Relaxed structures from a DFT study of Ir on Ga's site in InGaZnO4 (P2/m)

They can include metastable forms and reference structures, such as a clean host or a free molecule. Learned potentials proposed many of the starting structures, and made any amorphous part.

A periodic cell (Ga23In24IrO96Zn24, charge +1, net moment 1 μB), relaxed in HSE06:
168
Lattice="-6.6269 -7.6318 8.5523 -6.6422 7.5823 -8.6074 -3.3892 -9.5682 -8.6349" pbc="T T T"
O -9.883 -2.056 -14.937
O -13.345 -5.806 -12.826
O -6.695 -5.785 -12.792
O -8.339 -2.944 -12.78
O -10.061 -0.107 -12.785
O -9.999 -5.781 -12.676
O -11.645 -2.93 -12.692
O -8.323 2.803 -12.677
In -11.678 -4.85 -11.684
In -8.35 -4.841 -11.663
In -6.686 -1.961 -11.665
In -8.34 0.895 -11.663
In -10.011 -2 -11.646
O -11.718 -6.767 -10.689
O -6.707 -3.882 -10.67
O -8.371 -1.021 -10.683
O -8.35 -6.74 -10.551
O -10.013 -3.893 -10.555
Zn -11.684 -6.742 -8.708
Zn -5.076 -6.667 -8.721
Zn -6.697 -3.838 -8.688
Zn -8.344 -0.999 -8.689
Ga -6.701 -9.582 -8.621
Ga -8.374 -6.727 -8.614
Ga -10.023 -3.881 -8.61
Ga -5.034 -0.992 -8.607
Ga -6.677 1.85 -8.603
Ga -8.319 4.693 -8.599
O -13.426 -7.732 -8.393
O -6.749 -7.695 -8.381
O -8.405 -4.846 -8.415
O -10.057 -1.998 -8.434
O -6.707 3.73 -8.398
O -9.973 -7.653 -8.316
O -11.626 -4.806 -8.319
O -4.983 -4.749 -8.302
O -6.634 -1.905 -8.307
O -8.278 0.936 -8.305
O -13.354 -9.648 -6.481
O -6.717 -9.592 -6.451
O -15.107 -6.796 -6.477
O -8.404 -6.73 -6.461
O -10.049 -3.886 -6.468
O -11.688 -1.042 -6.472
O -9.94 -9.548 -6.37
O -11.617 -6.7 -6.372
O -13.261 -3.848 -6.369
O -3.408 -3.825 -6.434
O -5.054 -1.002 -6.44
O -6.697 1.834 -6.438
O -8.338 4.668 -6.43
O -4.997 -6.549 -6.335
O -6.637 -3.775 -6.34
O -8.273 -0.953 -6.342
O -9.911 1.886 -6.338
O -4.902 4.72 -6.302
Ga -14.89 -10.631 -6.152
Ga -8.328 -10.519 -6.171
Ga -9.998 -7.667 -6.168
Ir -3.44 -7.71 -6.185
Ga -11.644 -4.814 -6.167
Zn -11.637 -10.557 -6.096
Zn -5.058 -10.574 -6.057
Zn -13.298 -7.725 -6.103
Zn -6.727 -7.658 -6.07
Zn -8.341 -4.792 -6.069
Ga -5.02 -4.677 -6.102
Zn -9.982 -1.951 -6.069
Ga -6.661 -1.9 -6.129
Ga -8.298 0.923 -6.135
Zn -3.345 -1.89 -6.036
Zn -4.992 0.927 -6.037
Zn -6.632 3.757 -6.028
O -8.341 -10.521 -4.229
O -10.004 -7.671 -4.23
O -11.649 -4.82 -4.229
O -5.015 -4.766 -4.177
O -13.293 -1.969 -4.225
O -6.656 -1.925 -4.187
O -8.299 0.916 -4.191
O -9.99 -13.379 -4.124
O -11.635 -10.527 -4.112
O -13.312 -7.672 -4.133
O -6.651 -7.639 -4.098
O -8.3 -4.785 -4.087
O -9.946 -1.935 -4.084
O -3.318 -1.909 -4.051
O -11.595 0.908 -4.095
O -4.962 0.941 -4.049
In -11.662 -12.444 -3.121
In -8.35 -12.428 -3.129
In -9.996 -9.573 -3.108
In -6.681 -9.566 -3.094
In -11.653 -6.723 -3.115
In -8.336 -6.705 -3.1
In -13.296 -3.873 -3.112
In -9.978 -3.856 -3.094
In -6.667 -3.829 -3.062
In -3.345 -3.826 -3.05
In -11.621 -1.008 -3.098
In -8.305 -0.986 -3.069
In -4.989 -0.973 -3.052
In -1.67 -0.968 -3.057
In -9.953 1.857 -3.097
In -3.316 1.884 -3.052
In -5.036 -6.689 -3.048
In -6.638 1.872 -3.048
O -11.677 -14.37 -2.125
O -6.717 -11.492 -2.094
O -8.353 -8.623 -2.107
O -10.009 -5.776 -2.106
O -3.373 -5.757 -2.075
O -11.654 -2.923 -2.103
O -5.017 -2.886 -2.055
O -6.662 -0.04 -2.054
O -8.375 -14.352 -1.993
O -9.984 -11.486 -1.992
O -11.654 -8.623 -2.002
O -5.027 -8.609 -1.958
O -13.303 -5.776 -1.999
O -6.674 -5.742 -1.958
O -8.314 -2.889 -1.957
O -9.959 -0.028 -1.955
O -1.672 -2.871 -1.934
O -3.305 -0.009 -1.919
Ga -8.374 -14.345 -0.102
Ga -10.013 -11.471 -0.058
Zn -6.687 -11.472 -0.111
Zn -8.328 -8.611 -0.121
Zn -9.974 -5.767 -0.122
Zn -3.344 -5.738 -0.083
Zn -11.61 -2.931 -0.119
Zn -4.983 -2.874 -0.073
Zn -13.248 -0.121 -0.147
Zn -6.628 -0.025 -0.072
Ga -5.03 -8.613 -0.013
Ga -6.671 -5.752 -0.015
Ga -8.315 -2.902 -0.016
Ga -9.96 -0.056 -0.022
O -10.048 -9.594 0.141
O -11.693 -6.746 0.146
O -8.413 -12.483 0.2
O -5.061 -6.728 0.178
O -6.701 -3.87 0.189
O -8.347 -1.018 0.189
O -1.705 -1.003 0.242
O -9.993 -15.296 0.312
O -6.63 -9.539 0.284
O -8.267 -6.678 0.283
O -9.905 -3.836 0.282
O -3.278 -3.802 0.309
O -11.542 -0.995 0.284
O -4.91 -0.933 0.326
O -6.687 -5.767 2.144
O -8.333 -2.918 2.145
O -8.251 -8.571 2.241
O -9.897 -5.733 2.246
O -4.904 -2.834 2.269
Ga -6.644 -9.544 2.438
Ga -8.284 -6.694 2.433
Ga -9.914 -3.864 2.449
Zn -8.347 -12.363 2.511
Zn -4.983 -6.69 2.524
Zn -6.622 -3.829 2.522
Ga -3.304 -3.821 2.468
O -8.296 -6.699 4.381
In -6.636 -5.738 5.473
O -6.652 -7.645 6.505
